Relaxed surfaces of LaMnB (P4/nmm)

Miller indices refer to the conventional cell with roughly a = 3.7 Å, c = 8.2 Å. A slab's termination, or an adsorbate's site, needn't be the most stable one. Unless it was free, the lattice is the bulk crystal's, which may come from another functional.

A (001) slab (4 B, 4 La and 4 Mn atoms), relaxed in r2SCAN:
12
Lattice="3.6317 0 0 0 3.6317 0 0 0 29.6664" pbc="T T F"
La 2.724 2.724 7.873
B 0.908 0.908 9.297
Mn 2.724 0.908 10.395
Mn 0.908 2.724 10.395
B 2.724 2.724 11.481
La 0.908 0.908 12.956
La 2.724 2.724 16.711
B 0.908 0.908 18.185
Mn 2.724 0.908 19.271
Mn 0.908 2.724 19.271
B 2.724 2.724 20.369
La 0.908 0.908 21.793
